Relaxed structures: R-3m Bi2Te2Se(0001) on Fm-3m Xe(111)

1 cell of Bi2Te2Se(0001) on 1 of Xe(111), with [11-20] along [10-1]; the film is strained by +0.5% and +0.5% in the plane and +0.5% along its normal. The learned potential PET-MAD placed the film on the substrate, for up to three pairs of terminations. DFT then relaxed up to 6 Å on each side of the interface, with the rest of the substrate held and the rest of the film rigid, and the same atoms of each slab alone.

The interface (6 Bi, 3 Se, 6 Te and 6 Xe atoms), relaxed in r2SCAN+rVV10:
21
Lattice="4.3282 0 0 -2.1641 3.7483 0 0 0 64" pbc="T T F"
Xe 2.156 1.24 7.201
Xe -0.012 2.498 10.814
Xe 0 0 14.424
Xe 2.164 1.249 17.958
Xe 0.146 2.369 21.603
Xe -1.893 3.445 25.268
Te 2.553 0.816 28.939
Bi -1.778 3.315 30.678
Se 0.386 2.065 32.519
Bi 2.549 0.818 34.34
Te -1.779 3.316 36.092
Te 0.384 2.067 39.268
Bi 2.549 0.818 41.019
Se -1.78 3.317 42.862
Bi 0.385 2.067 44.704
Te 2.549 0.817 46.456
Te -1.78 3.316 49.631
Bi 0.384 2.067 51.383
Se 2.553 0.821 53.209
Bi -1.774 3.321 55.053
Te 0.393 2.071 56.799

The strained slab of R-3m Bi2Te2Se(0001) alone (6 Bi, 3 Se and 6 Te atoms), relaxed in r2SCAN+rVV10:
15
Lattice="4.3282 0 0 -2.1641 3.7483 0 0 0 40.96" pbc="T T F"
Te 2.55 0.819 6.544
Bi -1.779 3.319 8.289
Se 0.387 2.069 10.132
Bi 2.549 0.818 11.957
Te -1.779 3.316 13.709
Te 0.384 2.067 16.885
Bi 2.549 0.818 18.636
Se -1.78 3.317 20.479
Bi 0.385 2.067 22.321
Te 2.549 0.817 24.073
Te -1.78 3.316 27.248
Bi 0.384 2.067 29
Se 2.553 0.821 30.827
Bi -1.774 3.321 32.67
Te 0.393 2.071 34.416
